Relaxed structures: NaNbO3/CaZr0.75Ti0.25O3 on CaZr0.75Ti0.25O3(001)

Each layer is strained to the substrate's lattice, and an alloy is one ordered cell. In a superlattice, the layers' middles were held while the interfaces relaxed.

Bulk NaNbO3, strained in its (001) plane, started from a⁻a⁻c⁺ tilts (NaNbO3), relaxed in r2SCAN:
{"group": "Pnma", "cell": {"a": 5.604, "b": 7.728, "c": 5.604}, "sites": [["Na", "4c", 0.0121, 0.75, 0.4921], ["Nb", "4a", 0, 0, 0], ["O", "4c", 0.0064, 0.25, 0.072], ["O", "8d", 0.2355, 0.0366, 0.7353]]}

Bulk NaNbO3, strained in its (001) plane, started from a⁻a⁻c⁻ tilts (NaNbO3), relaxed in r2SCAN:
{"group": "Imma", "cell": {"a": 5.604, "b": 7.722, "c": 5.604}, "sites": [["Na", "4e", 0, 0.25, 0.5089], ["Nb", "4a", 0, 0, 0], ["O", "4e", 0, 0.25, 0.0741], ["O", "8g", 0.25, 0.0378, 0.75]]}

A superlattice of the two layers (11 Ca, 13 Na, 13 Nb, 72 O, 3 Ti and 8 Zr atoms), relaxed in r2SCAN:
120
Lattice="5.604 0 0 0 5.604 0 0.0425 0.1682 46.931" pbc="T T T"
Nb 2.752 2.826 0.029
O 3.944 1.302 0.461
O 4.392 4.032 0.487
O 0.547 0.236 1.992
Ca 5.54 2.61 1.984
O 2.304 2.986 2.019
Ca 2.845 5.374 1.996
O 3.914 1.235 3.578
O 4.395 3.956 3.571
Zr 5.604 0.049 3.96
Ti 2.831 2.844 3.981
O 1.687 4.422 4.333
O 1.23 1.704 4.357
Ca 2.756 0.311 5.862
O 3.352 2.674 5.864
Ca 0.08 3.091 5.871
O 5.037 5.44 5.939
O 1.101 1.777 7.48
O 1.734 4.576 7.496
Zr 0.015 0.061 7.933
Zr 2.817 2.863 7.933
O 3.901 1.15 8.369
O 4.534 3.949 8.385
O 0.598 0.288 9.924
Ca 5.567 2.642 9.982
O 2.285 3.059 9.992
Ca 2.874 5.412 9.987
O 3.944 1.298 11.512
O 4.41 4.021 11.505
Zr 0.023 0.092 11.899
Ti 2.825 2.894 11.899
O 1.24 1.766 12.293
O 1.706 4.49 12.286
Ca 2.776 0.375 13.811
O 3.365 2.729 13.806
Ca 0.083 3.146 13.816
O 5.053 5.5 13.874
O 1.125 1.828 15.4
O 1.732 4.628 15.423
Zr 0.026 0.131 15.88
Zr 2.832 2.931 15.854
O 3.905 1.214 16.309
O 4.54 4.017 16.336
O 0.602 0.363 17.875
O 2.295 3.124 17.931
Ca 5.546 2.732 17.98
Ca 2.892 5.497 17.973
O 3.967 1.43 19.449
O 4.387 4.139 19.502
Ti 2.765 2.939 19.787
Zr 0.046 0.164 19.857
O 1.195 1.903 20.196
O 1.674 4.544 20.191
Na 2.8 0.388 21.745
O 3.302 2.831 21.832
Ca 0.084 3.238 21.779
O 5.19 5.607 21.89
O 1.176 1.771 23.419
O 1.637 4.507 23.406
Nb 2.887 3.109 23.687
Nb 5.589 0.325 23.772
O 4.471 4.104 24.013
O 4.028 1.326 24.072
O 0.457 0.212 25.674
Na 0.043 2.841 25.741
O 2.459 3.057 25.675
Na 2.851 5.597 25.756
O 4.088 1.427 27.317
O 4.413 4.233 27.333
Nb 2.825 2.797 27.583
Nb 0.065 5.602 27.62
O 1.295 1.729 27.87
O 1.59 4.535 27.894
O 5.247 0.163 29.538
O 3.234 2.953 29.538
Na 2.834 0.147 29.588
Na 0.052 2.938 29.58
O 1.361 1.65 31.192
O 1.526 4.452 31.192
Nb 0.043 0.168 31.475
Nb 2.845 2.97 31.475
O 4.163 1.488 31.758
O 4.328 4.29 31.758
O 0.446 0.204 33.407
Na 5.602 2.902 33.407
O 2.441 3.006 33.407
Na 2.889 5.704 33.407
O 4.163 1.488 35.056
O 4.328 4.29 35.056
Nb 0.043 0.168 35.339
Nb 2.845 2.97 35.339
O 1.361 1.65 35.622
O 1.526 4.452 35.622
Na 2.8 0.236 37.271
O 3.248 2.934 37.271
Na 0.087 3.038 37.271
O 5.243 5.736 37.271
O 1.304 1.733 38.921
O 1.582 4.531 38.917
Nb 2.828 2.815 39.208
Nb 0.059 5.615 39.204
O 4.086 1.439 39.486
O 4.402 4.241 39.485
O 0.443 0.234 41.125
Na 5.636 2.857 41.091
O 2.45 3.038 41.138
Na 2.862 5.654 41.102
O 4.078 1.39 42.777
O 4.425 4.171 42.765
Nb 5.627 0.346 43.063
Nb 2.882 3.142 43.071
O 1.655 4.541 43.342
O 1.261 1.738 43.357
Na 2.838 0.382 44.917
Na 0.063 3.198 44.895
O 5.219 5.632 44.933
O 3.254 2.888 45.028
O 1.17 2.005 46.701
O 1.824 4.723 46.724
Zr 0.057 0.177 46.923
